Relaxed surfaces of MoIr7 (Fm-3m)

Miller indices refer to the conventional cell with roughly a = 7.8 Å. A slab's termination, or an adsorbate's site, needn't be the most stable one. Unless it was free, the lattice is the bulk crystal's, which may come from another functional.

A (111) slab (21 Ir and 3 Mo atoms), relaxed in r2SCAN with the first 8 atoms held:
24
Lattice="5.45 0 0 -2.725 4.7199 0 0 0 25.7048" pbc="T T F"
Ir 0 0 11.74
Ir 2.725 0 11.74
Ir -1.363 2.36 11.74
Ir 1.363 2.36 11.74
Ir 0 1.573 13.965
Mo 2.725 1.573 13.965
Ir -1.363 3.933 13.965
Ir 1.363 3.933 13.965
Ir 2.725 1.573 7.336
Ir 0 1.603 7.354
Ir -1.337 3.919 7.354
Ir 1.337 3.919 7.354
Mo 0 3.147 9.421
Ir 1.364 0.788 9.539
Ir 4.086 0.788 9.539
Ir 2.725 3.144 9.539
Ir 1.361 0.786 16.189
Ir 4.089 0.786 16.189
Ir 0 3.147 16.207
Ir 2.725 3.148 16.189
Mo 0 0 18.384
Ir -1.347 2.369 18.351
Ir 1.347 2.369 18.351
Ir 0 4.702 18.351

A (331) slab (42 Ir and 6 Mo atoms), relaxed in r2SCAN with the first 16 atoms held:
48
Lattice="5.45 0 0 2.725 11.878 0 0 0 24.3052" pbc="T T F"
Ir 1.363 2.813 10.826
Ir 4.088 2.813 10.826
Ir 2.725 8.752 10.826
Mo 5.45 8.752 10.826
Ir 2.725 5.001 11.711
Ir 5.45 5.001 11.711
Ir 4.088 10.94 11.711
Ir 6.813 10.94 11.711
Ir 2.725 1.25 12.595
Mo 5.45 1.25 12.595
Ir 4.088 7.189 12.595
Ir 6.813 7.189 12.595
Ir 1.363 3.438 13.479
Ir 4.088 3.438 13.479
Ir 2.725 9.377 13.479
Ir 5.45 9.377 13.479
Ir 2.726 0.044 7.434
Mo 5.45 0.049 7.423
Ir 1.395 5.968 7.442
Ir 4.055 5.967 7.442
Ir 1.386 2.148 8.226
Ir 4.064 2.147 8.227
Ir 2.725 8.075 8.216
Ir 5.45 8.11 8.286
Mo 2.725 4.37 8.903
Ir 5.45 4.32 9.005
Ir 4.078 10.269 8.968
Ir 6.823 10.269 8.967
Ir 5.45 0.598 9.927
Ir 2.725 0.626 9.966
Ir 4.091 6.553 9.995
Ir 6.809 6.553 9.995
Ir 5.45 5.636 14.33
Ir 4.087 11.568 14.33
Ir 6.812 11.568 14.331
Mo 2.725 5.598 14.422
Ir 5.45 1.898 15.219
Ir 4.083 7.86 15.305
Ir 6.816 7.86 15.305
Ir 2.724 1.92 15.399
Ir 1.378 4.096 16.079
Ir 4.073 4.096 16.079
Ir 2.725 10.021 16.063
Mo 5.449 10.097 16.096
Ir 1.379 0.232 16.883
Ir 4.07 0.232 16.882
Ir 2.725 6.2 16.874
Ir 5.449 6.202 16.857

A (110) slab (28 Ir and 4 Mo atoms), relaxed in r2SCAN:
32
Lattice="5.45 0 0 0 7.7075 0 0 0 25.48" pbc="T T F"
Ir 1.338 1.9 7.473
Ir 4.112 1.9 7.473
Ir 2.725 0.015 8.719
Mo 0 0.093 8.684
Ir 0 3.822 8.681
Ir 2.725 3.823 8.76
Ir 1.36 5.78 9.945
Ir 4.09 5.78 9.945
Ir 1.361 1.915 10.067
Ir 4.089 1.915 10.067
Ir 0 3.862 11.395
Mo 2.725 3.918 11.362
Ir 0 7.681 11.37
Ir 2.725 7.696 11.401
Ir 1.373 1.926 12.746
Ir 4.078 1.926 12.746
Ir 1.352 5.78 12.734
Ir 4.098 5.78 12.734
Ir 2.725 0.008 14.085
Mo 0 0.064 14.118
Ir 0 3.842 14.079
Ir 2.725 3.827 14.11
Ir 1.364 5.769 15.413
Ir 4.086 5.769 15.413
Ir 1.365 1.926 15.535
Ir 4.085 1.926 15.535
Ir 0 7.677 16.72
Ir 0 3.869 16.761
Mo 2.725 3.947 16.796
Ir 2.725 7.676 16.799
Ir 1.387 5.754 18.007
Ir 4.063 5.754 18.007

A (211) slab (49 Ir and 7 Mo atoms), relaxed in r2SCAN with the first 24 atoms held:
56
Lattice="5.45 0 0 0 13.3498 0 0 0 24.8064" pbc="T T F"
Mo 0 4.45 10.437
Ir 2.725 4.45 10.437
Ir 0 11.125 10.437
Ir 2.725 11.125 10.437
Ir 1.363 2.225 11.223
Ir 4.088 2.225 11.223
Ir 1.363 8.9 11.223
Ir 4.088 8.9 11.223
Ir 0 0 12.01
Mo 2.725 0 12.01
Ir 0 6.675 12.01
Ir 2.725 6.675 12.01
Ir 1.363 4.45 12.796
Ir 4.088 4.45 12.796
Ir 1.363 11.125 12.796
Ir 4.088 11.125 12.796
Ir 0 2.225 13.583
Ir 2.725 2.225 13.583
Mo 0 8.9 13.583
Ir 2.725 8.9 13.583
Ir 1.363 0 14.37
Ir 4.088 0 14.37
Ir 1.363 6.675 14.37
Ir 4.088 6.675 14.37
Ir 0 6.602 7.444
Ir 2.725 6.734 7.438
Mo 0 13.324 7.413
Ir 2.725 13.27 7.423
Ir 1.347 11.129 8.145
Ir 4.103 11.129 8.145
Ir 1.321 4.442 8.179
Ir 4.129 4.442 8.179
Mo 2.725 8.862 8.617
Ir 0 2.213 8.789
Ir 2.725 2.251 8.784
Ir 0 8.932 8.859
Ir 1.365 0.051 9.65
Ir 4.085 0.051 9.65
Ir 1.358 6.682 9.684
Ir 4.092 6.682 9.684
Ir 0 4.42 15.146
Ir 0 11.087 15.133
Ir 2.725 11.092 15.18
Mo 2.725 4.42 15.26
Ir 1.351 2.215 15.944
Ir 4.099 2.215 15.944
Ir 1.34 8.886 15.923
Ir 4.11 8.886 15.923
Ir 2.725 0.009 16.651
Ir 0 6.689 16.67
Ir 2.725 6.661 16.673
Mo 0 13.28 16.684
Ir 1.366 4.551 17.374
Ir 4.084 4.551 17.374
Ir 1.345 11.26 17.391
Ir 4.105 11.26 17.391
